Relaxed crystal structures

NiPdSi (P-62m), relaxed in PBEsol:
{"group": "P-62m", "cell": {"a": 6.06, "c": 3.48}, "sites": [["Ni", "3f", 0.2527, 0, 0], ["Pd", "3g", 0.5987, 0, 0.5], ["Si", "1b", 0, 0, 0.5], ["Si", "2c", "1/3", "2/3", 0]]}

Ni3AuSi6 (R-3m), relaxed in r2SCAN:
{"group": "R-3m", "cell": {"a": 3.749, "c": 33.659}, "sites": [["Ni", "3a", 0, 0, 0], ["Ni", "6c", 0, 0, 0.4245], ["Au", "3b", 0, 0, 0.5], ["Si", "6c", 0, 0, 0.0697], ["Si", "6c", 0, 0, 0.2142], ["Si", "6c", 0, 0, 0.3574]]}

Hf4Ni4Si7 (I4/mmm), relaxed in r2SCAN:
{"group": "I4/mmm", "cell": {"a": 12.81, "c": 5.072}, "sites": [["Hf", "8h", 0.3631, 0.3631, 0], ["Hf", "8i", 0.1949, 0, 0], ["Ni", "16k", 0.1471, 0.6471, 0.25], ["Si", "4e", 0, 0, 0.2499], ["Si", "8h", 0.2092, 0.2092, 0], ["Si", "8i", 0.4087, 0, 0], ["Si", "8j", 0.2024, 0.5, 0]]}
